Relaxed point defects in Li2Y2Ge3 (Cmcm)

Each is one defect in a periodic cell, named by the atoms that it adds and removes. Nearby atoms may have rearranged, and its site needn't be the most stable one. Unless it was free, the lattice is the bulk crystal's, which may come from another functional.

One interstitial H atom (Ge12HLi8Y8), relaxed in r2SCAN with the lattice free:
29
Lattice="-0.0001 0.0001 -13.841 -4.2744 0.0001 -20.7615 -10.6859 9.1332 -41.5229" pbc="T T T"
Y -12.822 8.087 -64.063
Li -10.68 5.574 -58.44
Y -12.822 8.087 -57.139
Li -10.689 5.576 -55.841
Ge -10.683 7.942 -54.967
Ge -10.683 7.942 -52.395
Li -10.689 5.576 -51.521
Li -10.68 5.574 -48.921
Ge -10.689 7.928 -48.017
Y -8.539 6.225 -46.76
Ge -10.689 7.928 -45.503
Ge -8.548 5.019 -43.288
Ge -6.399 4.04 -39.84
Y -8.556 6.202 -39.84
Y -6.41 2.792 -36.377
Ge -8.548 5.019 -36.392
Ge -6.423 4.035 -32.919
Ge -4.273 1.068 -30.599
Y -6.41 2.792 -29.462
Ge -4.272 1.089 -28.093
Li -4.276 3.469 -27.301
Li -4.276 3.469 -24.696
Ge -4.272 1.089 -23.905
Ge -4.273 1.068 -21.399
Li -4.271 3.342 -20.326
Y -2.251 0.976 -19.078
H -4.272 1.765 -19.078
Li -4.271 3.342 -17.83
Y -2.021 0.971 -12.158
